Relaxed surfaces of Sc5Ge2Sb2 (Cmce)

Miller indices refer to the conventional cell with roughly a = 14.3 Å, b = 7.4 Å, c = 7.3 Å. A slab's termination, or an adsorbate's site, needn't be the most stable one. Unless it was free, the lattice is the bulk crystal's, which may come from another functional.

A (331) slab (20 Ge, 20 Sb and 50 Sc atoms, net moment 10.5 μB), relaxed in r2SCAN+rVV10:
90
Lattice="8.0089 0 0 3.4397 23.2583 0 0 0 25.9026" pbc="T T F"
Sb 10.909 20.894 7.237
Sc 0.471 0.241 7.829
Sb 6.069 1.733 7.859
Sc 1.092 4.222 7.916
Ge 4.599 15.997 8.339
Sc 2.559 14.291 8.442
Sc 2.969 18.194 8.389
Ge 2.859 6.118 8.782
Sc 3.5 9.027 8.84
Ge 3.799 11.868 8.782
Sc 5.197 20.674 8.819
Sc 3.944 0.008 9.146
Ge 2.153 2.181 9.205
Sc 4.387 3.802 9.152
Sb 8.832 16.415 9.41
Sb 7.016 5.041 9.621
Sc 8.726 7.442 9.843
Sc 9.312 11.22 9.775
Sc 5.486 13.874 9.824
Sc 6.186 17.581 9.809
Sb 7.806 20.232 9.775
Sb 6.11 8.718 9.939
Sc 10.454 21.4 10.321
Sc 7.505 2.076 10.419
Ge 4.697 22.952 10.41
Ge 3.987 18.996 10.737
Sc 1.669 4.5 10.902
Sc 3.412 16.14 10.906
Ge 2.969 13.236 10.989
Sc 3.929 6.953 11.252
Sc 4.504 10.84 11.333
Ge 2.243 9.278 11.37
Sb 7.148 12.077 11.563
Sb 5.399 0.322 11.654
Sc 9.3 18.501 11.705
Sc 8.693 14.59 11.766
Sc 2.726 1.559 11.95
Sc 5.666 20.956 11.991
Sb 4.27 4.093 12.162
Sb 6.019 15.743 12.155
Sc 7.572 9.177 12.446
Ge 1.271 6.799 12.531
Sc 6.963 5.251 12.55
Ge 0.46 2.823 12.87
Sc 0 0 12.951
Sc 1.72 11.629 12.951
Ge 10.989 20.435 13.032
Ge 10.177 16.46 13.372
Sc 4.486 18.007 13.352
Sc 3.876 14.081 13.457
Sb 5.429 7.515 13.748
Sb 7.179 19.166 13.741
Sc 5.782 2.302 13.911
Sc 8.722 21.699 13.953
Sc 2.756 8.668 14.137
Sc 2.148 4.757 14.197
Sb 6.05 22.937 14.248
Sb 4.301 11.182 14.339
Ge 9.205 13.98 14.533
Sc 6.944 12.418 14.57
Sc 7.52 16.305 14.651
Ge 8.479 10.022 14.913
Sc 8.036 7.118 14.996
Sc 9.78 18.759 15
Ge 7.462 4.262 15.165
Ge 6.752 0.306 15.493
Sc 3.944 21.182 15.484
Sc 0.995 1.858 15.581
Sb 5.339 14.541 15.964
Sb 3.643 3.026 16.127
Sc 5.263 5.678 16.093
Sc 5.962 9.384 16.079
Sc 2.136 12.038 16.128
Sc 2.722 15.816 16.06
Sb 4.433 18.218 16.281
Sb 2.616 6.843 16.493
Ge 9.296 21.077 16.698
Sc 7.061 19.456 16.75
Sc 7.505 23.25 16.757
Sc 6.251 2.584 17.084
Ge 7.649 11.39 17.12
Sc 7.949 14.232 17.063
Ge 8.589 17.141 17.12
Sc 8.48 5.064 17.514
Sc 8.89 8.967 17.461
Ge 6.849 7.262 17.563
Sc 10.357 19.037 17.986
Sb 5.38 21.525 18.044
Sc 10.978 23.017 18.073
Sb 0.539 2.365 18.665
